Relaxed surfaces of PtAg7 (Fm-3m)

Miller indices refer to the conventional cell with roughly a = 8.2 Å. A slab's termination, or an adsorbate's site, needn't be the most stable one. Unless it was free, the lattice is the bulk crystal's, which may come from another functional.

A (111) slab (14 Ag and 2 Pt atoms), relaxed in RPBE with the first 8 atoms held:
16
Lattice="5.8951 0 0 -2.9476 5.1053 0 0 0 21.62" pbc="T T F"
Ag 0 3.404 5.896
Ag 1.468 0.848 5.961
Ag 4.427 0.848 5.961
Ag 2.948 3.41 5.961
Pt 0 0 8.357
Ag 2.948 0 8.357
Ag -1.474 2.553 8.357
Ag 1.474 2.553 8.357
Ag 0 1.678 10.742
Ag -1.494 4.266 10.742
Ag 1.494 4.266 10.742
Ag 2.948 1.702 10.794
Pt 0 3.404 12.975
Ag 1.473 0.85 13.21
Ag 4.422 0.85 13.21
Ag 2.948 3.405 13.21

A (111) slab (14 Ag and 2 Pt atoms), relaxed in RPBE with the first 8 atoms held:
16
Lattice="5.8951 0 0 -2.9476 5.1053 0 0 0 21.62" pbc="T T F"
Ag 1.475 0.852 5.903
Ag 4.42 0.852 5.903
Ag 2.948 3.402 5.903
Pt 0 3.404 6.11
Ag 0 1.702 8.357
Ag 2.948 1.702 8.357
Ag -1.474 4.254 8.357
Ag 1.474 4.254 8.357
Pt 0 0 10.72
Ag -1.472 2.554 10.759
Ag 1.472 2.554 10.759
Ag 0 5.103 10.759
Ag 1.464 0.845 13.134
Ag 4.431 0.845 13.134
Ag 2.948 3.415 13.134
Ag 0 3.404 13.227

A (111) slab with H added as an adsorbate (14 Ag, 1 H and 2 Pt atoms), relaxed in RPBE with the first 8 atoms held:
17
Lattice="5.8951 0 0 -2.9476 5.1053 0 0 0 21.62" pbc="T T F"
Ag 0 3.404 5.896
Ag 1.468 0.848 5.961
Ag 4.427 0.848 5.961
Ag 2.948 3.41 5.961
Pt 0 0 8.357
Ag 2.948 0 8.357
Ag -1.474 2.553 8.357
Ag 1.474 2.553 8.357
Ag 0.001 1.697 10.744
Ag -1.478 4.26 10.744
Ag 1.481 4.26 10.744
Ag 2.949 1.704 10.818
Pt 0.003 3.409 13.061
Ag 1.476 0.855 13.246
Ag 4.425 0.855 13.247
Ag 2.95 3.41 13.247
H 0.005 3.411 14.643
